Relaxed crystal structures

Sc7V9O24 (P1), relaxed in r2SCAN+U:
{"group": "P1", "cell": {"a": 8.275, "b": 8.294, "c": 8.337, "alpha": 109.56, "beta": 109.8, "gamma": 108.78}, "sites": [["Sc", "1a", 0, 0, 0], ["Sc", "1a", 0.0405, 0.2144, 0.7518], ["Sc", "1a", 0.2498, 0.4637, 0.2855], ["Sc", "1a", 0.4938, 0.9976, 0.4994], ["Sc", "1a", 0.5287, 0.7836, 0.8189], ["Sc", "1a", 0.7466, 0.9583, 0.2851], ["Sc", "1a", 0.8196, 0.533, 0.7856], ["V", "1a", 0.0342, 0.7137, 0.2557], ["V", "1a", 0.0669, 0.4973, 0.5665], ["V", "1a", 0.2821, 0.7479, 0.0345], ["V", "1a", 0.286, 0.2492, 0.5353], ["V", "1a", 0.3151, 0.0295, 0.7827], ["V", "1a", 0.5314, 0.2784, 0.3124], ["V", "1a", 0.5671, 0.4929, 0.0681], ["V", "1a", 0.7802, 0.2508, 0.0401], ["V", "1a", 0.7881, 0.7426, 0.5316], ["O", "1a", 0.0099, 0.2604, -0.0016], ["O", "1a", 0.0136, 0.4954, 0.3151], ["O", "1a", 0.0157, 0.2185, 0.4906], ["O", "1a", 0.064, 0.9766, 0.7762], ["O", "1a", 0.0581, 0.4851, 0.8125], ["O", "1a", 0.0618, 0.7933, 0.0564], ["O", "1a", 0.2301, 0.9808, 0.5028], ["O", "1a", 0.2586, 0.2031, 0.2612], ["O", "1a", 0.2629, 0.7759, 0.787], ["O", "1a", 0.292, 0.7134, 0.2711], ["O", "1a", 0.3293, 0.5119, 0.5714], ["O", "1a", 0.3299, 0.2937, 0.8127], ["O", "1a", 0.5035, 0.6965, 0.0257], ["O", "1a", 0.5145, 0.0184, 0.2575], ["O", "1a", 0.5168, 0.5177, 0.2905], ["O", "1a", 0.5547, 0.0158, 0.7649], ["O", "1a", 0.5498, 0.287, 0.5774], ["O", "1a", 0.5456, 0.2291, 0.0674], ["O", "1a", 0.7396, 0.7394, 0.7533], ["O", "1a", 0.7491, 0.9756, 0.5454], ["O", "1a", 0.7744, 0.4727, -0.0041], ["O", "1a", 0.7922, 0.0247, 0.082], ["O", "1a", 0.8149, 0.505, 0.5158], ["O", "1a", 0.8297, 0.7479, 0.3082]]}

CaVO2 (R-3m), relaxed in r2SCAN+U:
{"group": "R-3m", "cell": {"a": 3.229, "c": 15.419}, "sites": [["Ca", "3a", 0, 0, 0], ["V", "3b", 0, 0, 0.5], ["O", "6c", 0, 0, 0.2422]]}

Fe2V4O13 (P21/c), relaxed in r2SCAN+U:
{"group": "P2_1/c", "cell": {"a": 8.359, "b": 9.421, "c": 14.614, "beta": 102.63}, "sites": [["Fe", "4e", 0.193, 0.0006, 0.0073], ["Fe", "4e", 0.3052, 0.0011, 0.4837], ["V", "4e", 0.0418, 0.7097, 0.0919], ["V", "4e", 0.1405, 0.7405, 0.8239], ["V", "4e", 0.2538, 0.2237, 0.6721], ["V", "4e", 0.4683, 0.2134, 0.9057], ["O", "4e", 0.0084, 0.6178, 0.5464], ["O", "4e", 0.0571, 0.1668, 0.6845], ["O", "4e", 0.1386, 0.6157, 0.0243], ["O", "4e", 0.1414, 0.1371, 0.4116], ["O", "4e", 0.1602, 0.6155, 0.3902], ["O", "4e", 0.1578, 0.7136, 0.2093], ["O", "4e", 0.2326, 0.1156, 0.125], ["O", "4e", 0.28, 0.6196, 0.8702], ["O", "4e", 0.319, 0.1128, 0.6006], ["O", "4e", 0.3469, 0.6399, 0.5763], ["O", "4e", 0.3496, 0.116, 0.9588], ["O", "4e", 0.3872, 0.2245, 0.7834], ["O", "4e", 0.493, 0.1151, 0.4527]]}

Ca2VO4 (P21/c), relaxed in r2SCAN+U:
{"group": "P2_1/c", "cell": {"a": 5.78, "b": 6.992, "c": 10.158, "beta": 115.47}, "sites": [["Ca", "4e", -0.0039, -0.0013, 0.2949], ["Ca", "4e", 0.277, 0.6512, 0.5607], ["V", "4e", 0.3644, 0.2175, 0.5844], ["O", "4e", 0.1358, 0.3445, 0.6309], ["O", "4e", 0.3058, 0.3527, 0.4225], ["O", "4e", 0.2593, 0.98, 0.5612], ["O", "4e", 0.7031, 0.2317, 0.6989]]}

Ti2VO4 (P-1), relaxed in r2SCAN+U:
{"group": "P-1", "cell": {"a": 6.034, "b": 6.079, "c": 6.102, "alpha": 60.48, "beta": 60.74, "gamma": 89.47}, "sites": [["Ti", "1a", 0, 0, 0], ["Ti", "1b", 0, 0, 0.5], ["Ti", "1c", 0, 0.5, 0], ["Ti", "1f", 0.5, 0, 0.5], ["V", "2i", 0.3735, 0.6156, 0.2558], ["O", "2i", 0.2181, 0.2103, 0.5421], ["O", "2i", 0.2205, 0.2457, 0.0239], ["O", "2i", 0.241, 0.7508, 0.5255], ["O", "2i", 0.2635, 0.7703, 0.9559]]}
